Relaxed surfaces of CoPd2Sn3Te3 (Pca21)

Miller indices refer to the conventional cell with roughly a = 19.8 Å, b = 6.5 Å, c = 12.6 Å. A slab's termination, or an adsorbate's site, needn't be the most stable one. Unless it was free, the lattice is the bulk crystal's, which may come from another functional.

A (001) slab (8 Co, 16 Pd, 24 Sn and 24 Te atoms), relaxed in r2SCAN with the first 36 atoms held:
72
Lattice="6.5432 0 0 0 19.8256 0 0 0 25.2638" pbc="T T F"
Sn 5.834 7.772 10.242
Sn 0.709 17.684 10.242
Sn 5.866 1.253 10.322
Sn 0.677 11.166 10.322
Sn 0.563 4.617 10.388
Sn 5.98 14.53 10.388
Pd 1.658 2.275 11.105
Pd 1.648 8.811 11.071
Pd 4.885 12.188 11.105
Pd 4.895 18.724 11.071
Co 4.875 5.524 11.169
Co 1.668 15.437 11.169
Te 2.545 6.301 11.712
Te 4.121 9.666 11.67
Te 3.998 16.214 11.712
Te 2.423 19.579 11.67
Te 4.163 3.123 11.812
Te 2.38 13.036 11.812
Te 5.697 6.318 13.451
Te 0.846 16.231 13.451
Te 0.735 3.017 13.603
Te 0.887 9.762 13.602
Te 5.808 12.93 13.603
Te 5.656 19.675 13.602
Co 4.946 2.243 14.111
Co 1.598 12.156 14.111
Pd 1.631 5.512 14.218
Pd 4.941 8.863 14.154
Pd 4.912 15.425 14.218
Pd 1.603 18.776 14.154
Sn 2.705 1.308 14.894
Sn 2.638 7.849 14.945
Sn 3.838 11.22 14.894
Sn 3.905 17.762 14.945
Sn 4.017 4.499 15.052
Sn 2.526 14.411 15.052
Te 5.72 3.456 7.227
Te 0.823 13.369 7.227
Te 0.852 0.032 7.255
Te 0.672 6.79 7.264
Te 5.691 9.945 7.255
Te 5.871 16.703 7.264
Pd 4.959 1.023 7.932
Pd 1.585 10.935 7.932
Pd 1.583 4.398 8.004
Co 4.99 7.676 7.976
Pd 4.96 14.311 8.004
Co 1.553 17.589 7.976
Sn 2.557 1.992 8.531
Sn 2.654 8.544 8.49
Sn 3.986 11.905 8.531
Sn 3.889 18.457 8.49
Sn 4.022 5.369 8.647
Sn 2.521 15.282 8.647
Sn 5.809 2.121 16.674
Sn 5.827 8.666 16.723
Sn 0.734 12.034 16.674
Sn 0.716 18.579 16.723
Sn 0.632 5.283 16.787
Sn 5.911 15.196 16.787
Pd 1.703 1.148 17.298
Co 4.839 4.431 17.315
Pd 1.687 7.684 17.33
Pd 4.84 11.061 17.298
Co 1.704 14.344 17.315
Pd 4.856 17.597 17.33
Te 2.615 3.548 18.031
Te 4.129 6.699 18.025
Te 3.928 13.461 18.031
Te 2.414 16.612 18.025
Te 4.102 0.2 18.063
Te 2.441 10.113 18.063

A (001) slab (8 Co, 16 Pd, 24 Sn and 24 Te atoms), relaxed in r2SCAN with the first 36 atoms held:
72
Lattice="6.5432 0 0 0 19.8256 0 0 0 25.2638" pbc="T T F"
Te 4.102 0.2 5.951
Te 2.615 3.548 5.983
Te 4.129 6.699 5.989
Te 2.441 10.113 5.951
Te 3.928 13.461 5.983
Te 2.414 16.612 5.989
Pd 1.703 1.148 6.716
Co 4.839 4.431 6.699
Pd 1.687 7.684 6.684
Pd 4.84 11.061 6.716
Co 1.704 14.344 6.699
Pd 4.856 17.597 6.684
Sn 0.632 5.283 7.226
Sn 5.911 15.196 7.226
Sn 5.809 2.121 7.34
Sn 5.827 8.666 7.291
Sn 0.734 12.034 7.34
Sn 0.716 18.579 7.291
Sn 4.017 4.499 8.962
Sn 2.526 14.411 8.962
Sn 2.705 1.308 9.12
Sn 2.638 7.849 9.069
Sn 3.838 11.22 9.12
Sn 3.905 17.762 9.069
Pd 1.631 5.512 9.796
Pd 4.912 15.425 9.796
Co 4.946 2.243 9.903
Pd 4.941 8.863 9.86
Co 1.598 12.156 9.903
Pd 1.603 18.776 9.86
Te 0.735 3.017 10.41
Te 0.887 9.762 10.411
Te 5.808 12.93 10.41
Te 5.656 19.675 10.411
Te 5.697 6.318 10.562
Te 0.846 16.231 10.562
Te 4.144 3.131 12.194
Te 2.399 13.044 12.194
Te 2.55 6.305 12.325
Te 4.112 9.663 12.328
Te 3.993 16.217 12.325
Te 2.431 19.576 12.328
Co 4.852 5.487 12.935
Co 1.691 15.4 12.935
Pd 1.707 2.201 12.979
Pd 1.696 8.774 12.958
Pd 4.836 12.113 12.979
Pd 4.847 18.687 12.958
Sn 5.885 1.244 13.55
Sn 0.553 4.545 13.472
Sn 5.903 7.745 13.497
Sn 0.658 11.157 13.55
Sn 5.99 14.458 13.472
Sn 0.64 17.658 13.497
Sn 4.012 4.673 15.312
Sn 2.531 14.586 15.312
Sn 2.705 7.883 15.426
Sn 3.838 17.796 15.426
Sn 2.589 1.295 15.503
Sn 3.955 11.208 15.503
Co 5.051 6.95 15.628
Co 1.492 16.863 15.628
Pd 1.584 3.679 15.727
Pd 4.959 13.592 15.727
Pd 5.003 0.3 15.805
Pd 1.54 10.213 15.805
Te 0.71 6.055 16.484
Te 5.833 15.967 16.484
Te 5.761 2.711 16.595
Te 5.699 9.163 16.585
Te 0.782 12.623 16.595
Te 0.844 19.075 16.585

A (001) slab with F added as an adsorbate (8 Co, 1 F, 16 Pd, 24 Sn and 24 Te atoms), relaxed in r2SCAN with the first 36 atoms held:
73
Lattice="6.5432 0 0 0 19.8256 0 0 0 25.2638" pbc="T T F"
Te 0.852 0.032 6.005
Te 5.72 3.456 5.977
Te 0.672 6.79 6.014
Te 5.691 9.945 6.005
Te 0.823 13.369 5.977
Te 5.871 16.703 6.014
Pd 4.959 1.023 6.682
Co 4.99 7.676 6.726
Pd 1.585 10.935 6.682
Co 1.553 17.589 6.726
Pd 1.583 4.398 6.754
Pd 4.96 14.311 6.754
Sn 2.654 8.544 7.24
Sn 3.889 18.457 7.24
Sn 2.557 1.992 7.281
Sn 3.986 11.905 7.281
Sn 4.022 5.369 7.397
Sn 2.521 15.282 7.397
Sn 5.834 7.772 8.992
Sn 0.709 17.684 8.992
Sn 5.866 1.253 9.072
Sn 0.563 4.617 9.138
Sn 0.677 11.166 9.072
Sn 5.98 14.53 9.138
Pd 1.648 8.811 9.821
Pd 4.895 18.724 9.821
Pd 1.658 2.275 9.855
Co 4.875 5.524 9.919
Pd 4.885 12.188 9.855
Co 1.668 15.437 9.919
Te 4.121 9.666 10.42
Te 2.423 19.579 10.42
Te 2.545 6.301 10.462
Te 3.998 16.214 10.462
Te 4.163 3.123 10.562
Te 2.38 13.036 10.562
Te 5.683 6.337 12.177
Te 0.861 16.247 12.204
Te 0.864 9.752 12.327
Te 0.747 3.008 12.381
Te 5.791 12.957 12.365
Te 5.672 19.702 12.393
Co 4.966 2.249 12.887
Pd 1.581 5.504 12.922
Pd 4.94 8.845 12.926
Co 1.559 12.144 12.904
Pd 4.937 15.425 12.942
Pd 1.601 18.775 12.907
Sn 3.802 11.187 13.537
Sn 2.745 1.254 13.606
Sn 3.939 4.506 13.647
Sn 2.633 7.815 13.633
Sn 3.891 17.726 13.644
Sn 2.557 14.383 13.785
Sn 0.675 11.564 15.246
Sn 5.843 2.098 15.423
Sn 0.582 5.262 15.478
Sn 5.771 8.547 15.497
Sn 6.011 15.362 15.489
Sn 0.757 18.641 15.465
Co 4.786 4.389 15.914
Pd 1.735 1.174 16.033
Pd 1.664 7.625 16.036
Pd 4.767 10.969 15.971
Pd 4.917 17.706 16.046
Co 1.837 14.519 16.144
Te 2.575 3.57 16.734
Te 4.077 6.611 16.742
Te 4.145 13.494 16.665
Te 2.554 16.727 16.709
Te 4.115 0.27 16.844
F 0.931 12.99 16.793
Te 2.433 10.017 16.855

A (001) slab with F added as an adsorbate (8 Co, 1 F, 16 Pd, 24 Sn and 24 Te atoms), relaxed in r2SCAN with the first 36 atoms held:
73
Lattice="6.5432 0 0 0 19.8256 0 0 0 25.2638" pbc="T T F"
Te 4.102 0.2 5.951
Te 2.615 3.548 5.983
Te 4.129 6.699 5.989
Te 2.441 10.113 5.951
Te 3.928 13.461 5.983
Te 2.414 16.612 5.989
Pd 1.703 1.148 6.716
Co 4.839 4.431 6.699
Pd 1.687 7.684 6.684
Pd 4.84 11.061 6.716
Co 1.704 14.344 6.699
Pd 4.856 17.597 6.684
Sn 0.632 5.283 7.226
Sn 5.911 15.196 7.226
Sn 5.809 2.121 7.34
Sn 5.827 8.666 7.291
Sn 0.734 12.034 7.34
Sn 0.716 18.579 7.291
Sn 4.017 4.499 8.962
Sn 2.526 14.411 8.962
Sn 2.705 1.308 9.12
Sn 2.638 7.849 9.069
Sn 3.838 11.22 9.12
Sn 3.905 17.762 9.069
Pd 1.631 5.512 9.796
Pd 4.912 15.425 9.796
Co 4.946 2.243 9.903
Pd 4.941 8.863 9.86
Co 1.598 12.156 9.903
Pd 1.603 18.776 9.86
Te 0.735 3.017 10.41
Te 0.887 9.762 10.411
Te 5.808 12.93 10.41
Te 5.656 19.675 10.411
Te 5.697 6.318 10.562
Te 0.846 16.231 10.562
Te 4.14 3.113 12.166
Te 2.39 13.044 12.233
Te 2.541 6.328 12.307
Te 4.129 9.643 12.346
Te 4.001 16.203 12.326
Te 2.411 19.591 12.319
Pd 1.673 2.24 12.948
Co 4.836 5.495 12.87
Pd 1.669 8.781 12.939
Pd 4.872 12.147 12.906
Co 1.687 15.437 12.918
Pd 4.834 18.705 12.902
Sn 0.533 4.586 13.481
Sn 0.614 17.688 13.544
Sn 5.866 1.228 13.598
Sn 0.648 11.112 13.615
Sn 6.004 14.451 13.564
Sn 5.863 7.716 13.742
Sn 3.969 4.799 15.191
Sn 2.562 15.043 15.369
Sn 3.845 18.258 15.442
Sn 2.53 1.708 15.512
Sn 2.752 8.513 15.484
Sn 4.025 11.777 15.468
Co 1.503 17.334 15.768
Pd 1.52 4.124 15.865
Pd 4.959 0.772 15.985
Pd 1.636 10.847 16.009
Pd 4.992 14.139 15.968
Co 5.122 7.645 16.093
Te 0.894 6.615 16.626
Te 5.832 16.529 16.632
Te 5.82 9.856 16.676
Te 0.826 19.553 16.669
Te 5.725 3.171 16.76
F 4.223 6.134 16.816
Te 0.828 13.234 16.791

A (001) slab with F added as an adsorbate (8 Co, 1 F, 16 Pd, 24 Sn and 24 Te atoms), relaxed in r2SCAN with the first 36 atoms held:
73
Lattice="6.5432 0 0 0 19.8256 0 0 0 25.2638" pbc="T T F"
Te 0.852 0.032 6.005
Te 5.72 3.456 5.977
Te 0.672 6.79 6.014
Te 5.691 9.945 6.005
Te 0.823 13.369 5.977
Te 5.871 16.703 6.014
Pd 4.959 1.023 6.682
Co 4.99 7.676 6.726
Pd 1.585 10.935 6.682
Co 1.553 17.589 6.726
Pd 1.583 4.398 6.754
Pd 4.96 14.311 6.754
Sn 2.654 8.544 7.24
Sn 3.889 18.457 7.24
Sn 2.557 1.992 7.281
Sn 3.986 11.905 7.281
Sn 4.022 5.369 7.397
Sn 2.521 15.282 7.397
Sn 5.834 7.772 8.992
Sn 0.709 17.684 8.992
Sn 5.866 1.253 9.072
Sn 0.563 4.617 9.138
Sn 0.677 11.166 9.072
Sn 5.98 14.53 9.138
Pd 1.648 8.811 9.821
Pd 4.895 18.724 9.821
Pd 1.658 2.275 9.855
Co 4.875 5.524 9.919
Pd 4.885 12.188 9.855
Co 1.668 15.437 9.919
Te 4.121 9.666 10.42
Te 2.423 19.579 10.42
Te 2.545 6.301 10.462
Te 3.998 16.214 10.462
Te 4.163 3.123 10.562
Te 2.38 13.036 10.562
Te 5.716 6.334 12.175
Te 0.845 16.251 12.189
Te 0.735 3.034 12.348
Te 0.869 9.78 12.343
Te 5.691 19.695 12.314
Te 5.813 12.928 12.375
Co 4.973 2.238 12.914
Pd 1.589 5.476 12.978
Pd 4.992 8.784 12.978
Co 1.584 12.133 12.959
Pd 4.964 15.388 12.967
Pd 1.559 18.741 13.031
Sn 2.74 1.286 13.416
Sn 3.96 4.5 13.55
Sn 2.645 7.84 13.547
Sn 3.823 11.146 13.475
Sn 2.602 14.398 13.544
Sn 3.916 17.763 13.529
Sn 5.863 1.407 15.249
Sn 0.738 11.27 15.35
Sn 5.976 14.459 15.428
Sn 0.584 4.59 15.461
Sn 5.865 7.914 15.501
Pd 1.771 0.383 15.608
Sn 0.678 17.718 15.616
Co 4.781 3.648 15.667
Pd 4.844 10.282 15.735
Co 1.782 13.553 15.661
Pd 1.735 6.918 15.798
Pd 4.793 16.776 15.766
Te 2.575 2.754 16.535
Te 3.983 12.651 16.5
Te 4.164 19.252 16.498
Te 4.118 5.87 16.603
Te 2.491 9.315 16.624
Te 2.466 15.723 16.674
F 0.827 18.816 17.333

A (001) slab (8 Co, 16 Pd, 24 Sn and 24 Te atoms), relaxed in r2SCAN with the first 36 atoms held:
72
Lattice="6.5432 0 0 0 19.8256 0 0 0 25.2638" pbc="T T F"
Te 0.852 0.032 6.005
Te 5.72 3.456 5.977
Te 0.672 6.79 6.014
Te 5.691 9.945 6.005
Te 0.823 13.369 5.977
Te 5.871 16.703 6.014
Pd 4.959 1.023 6.682
Co 4.99 7.676 6.726
Pd 1.585 10.935 6.682
Co 1.553 17.589 6.726
Pd 1.583 4.398 6.754
Pd 4.96 14.311 6.754
Sn 2.654 8.544 7.24
Sn 3.889 18.457 7.24
Sn 2.557 1.992 7.281
Sn 3.986 11.905 7.281
Sn 4.022 5.369 7.397
Sn 2.521 15.282 7.397
Sn 5.834 7.772 8.992
Sn 0.709 17.684 8.992
Sn 5.866 1.253 9.072
Sn 0.563 4.617 9.138
Sn 0.677 11.166 9.072
Sn 5.98 14.53 9.138
Pd 1.648 8.811 9.821
Pd 4.895 18.724 9.821
Pd 1.658 2.275 9.855
Co 4.875 5.524 9.919
Pd 4.885 12.188 9.855
Co 1.668 15.437 9.919
Te 4.121 9.666 10.42
Te 2.423 19.579 10.42
Te 2.545 6.301 10.462
Te 3.998 16.214 10.462
Te 4.163 3.123 10.562
Te 2.38 13.036 10.562
Te 5.707 6.337 12.168
Te 0.837 16.25 12.167
Te 0.741 3.016 12.381
Te 0.861 9.79 12.352
Te 5.802 12.928 12.381
Te 5.682 19.703 12.352
Co 4.967 2.233 12.971
Pd 1.581 5.488 12.96
Pd 4.978 8.798 12.964
Co 1.577 12.144 12.971
Pd 4.963 15.4 12.959
Pd 1.565 18.711 12.964
Sn 2.727 1.239 13.512
Sn 3.942 4.501 13.537
Sn 2.636 7.844 13.545
Sn 3.817 11.151 13.513
Sn 2.602 14.413 13.535
Sn 3.906 17.757 13.544
Sn 5.816 1.44 15.375
Sn 0.575 4.667 15.439
Sn 0.727 11.353 15.375
Sn 5.969 14.58 15.438
Sn 5.856 8.019 15.492
Sn 0.687 17.932 15.491
Co 4.782 3.73 15.671
Co 1.761 13.641 15.669
Pd 1.709 0.47 15.809
Pd 1.725 7.005 15.821
Pd 4.834 10.383 15.811
Pd 4.818 16.917 15.819
Te 2.581 2.857 16.511
Te 3.963 12.77 16.512
Te 4.126 5.958 16.587
Te 2.418 15.87 16.585
Te 2.476 9.4 16.654
Te 4.068 19.313 16.652
